Relaxed surfaces of UTh2Sm2O10 (R-3m)

Miller indices refer to the conventional cell with roughly a = 3.9 Å, c = 47.4 Å. A slab's termination, or an adsorbate's site, needn't be the most stable one. Unless it was free, the lattice is the bulk crystal's, which may come from another functional.

A (0001) slab with H added as an adsorbate (1 H, 30 O, 6 Sm, 6 Th and 3 U atoms, net moment 1 μB), relaxed in r2SCAN with the first 15 atoms held:
46
Lattice="0 6.784 0 -5.8752 3.392 0 0 0 29.7306" pbc="T T F"
O -1.964 3.394 6.626
O -3.922 6.786 6.626
O -0.005 6.786 6.627
Th -3.923 4.524 7.411
Th -0.006 4.524 7.411
Th -1.965 7.916 7.411
O -0.005 2.264 8.214
O -1.964 5.655 8.214
O -3.922 9.047 8.214
O -3.922 4.525 9.851
O -0.005 4.524 9.853
O -1.964 7.916 9.852
Sm -0.006 2.263 10.486
Sm -1.964 5.655 10.487
Sm -3.922 9.047 10.486
O -3.924 6.784 11.638
O -5.867 3.395 11.675
O -1.976 3.392 11.676
O -3.92 2.279 13.137
O -0.05 2.261 13.098
O -1.922 5.654 13.091
U -0.019 0.011 13.631
U -1.953 3.403 13.632
U -3.922 6.796 13.622
O -1.939 1.135 14.246
O -3.921 4.544 14.21
O -0.033 4.532 14.242
O -5.87 3.407 15.654
O -1.973 3.407 15.652
O -3.925 6.803 15.722
Sm -3.923 4.572 16.657
Sm -5.852 7.914 16.662
Sm -1.994 7.912 16.662
O -0.066 2.244 17.468
O -3.921 2.344 17.47
O -1.906 5.637 17.467
O -3.923 4.648 19.084
O -5.787 7.877 19.088
O -2.059 7.875 19.091
Th -0.096 2.225 19.748
Th -3.923 2.382 19.748
Th -1.875 5.618 19.748
O -0.005 0.016 20.597
O -1.965 3.409 20.597
O -3.925 6.798 21
H -3.925 6.798 21.961

A (0001) slab (30 O, 6 Sm, 6 Th and 3 U atoms), relaxed in r2SCAN with the first 15 atoms held:
45
Lattice="0 6.784 0 -5.8752 3.392 0 0 0 29.7306" pbc="T T F"
O -1.964 3.394 6.626
O -3.922 6.786 6.626
O -0.005 6.786 6.627
Th -3.923 4.524 7.411
Th -0.006 4.524 7.411
Th -1.965 7.916 7.411
O -0.005 2.264 8.214
O -1.964 5.655 8.214
O -3.922 9.047 8.214
O -3.922 4.525 9.851
O -0.005 4.524 9.853
O -1.964 7.916 9.852
Sm -0.006 2.263 10.486
Sm -1.964 5.655 10.487
Sm -3.922 9.047 10.486
O -1.964 3.394 11.661
O -3.923 6.786 11.662
O -0.006 6.786 11.661
O -0.006 2.263 13.086
O -1.964 5.655 13.086
O -3.923 9.047 13.086
U -1.964 3.394 13.616
U -3.923 6.786 13.616
U -0.006 6.786 13.616
O -3.923 4.525 14.145
O -0.006 4.524 14.146
O -1.965 7.916 14.146
O -1.965 3.394 15.57
O -3.923 6.786 15.57
O -0.006 6.786 15.57
Sm -3.923 4.524 16.745
Sm -0.006 4.524 16.745
Sm -1.965 7.917 16.745
O -0.007 2.263 17.379
O -1.965 5.655 17.379
O -3.923 9.047 17.379
O -3.923 4.525 19.019
O -0.006 4.524 19.019
O -1.965 7.917 19.019
Th -0.007 2.263 19.821
Th -1.965 5.655 19.821
Th -3.923 9.047 19.821
O -1.965 3.394 20.605
O -3.923 6.786 20.606
O -0.006 6.786 20.605
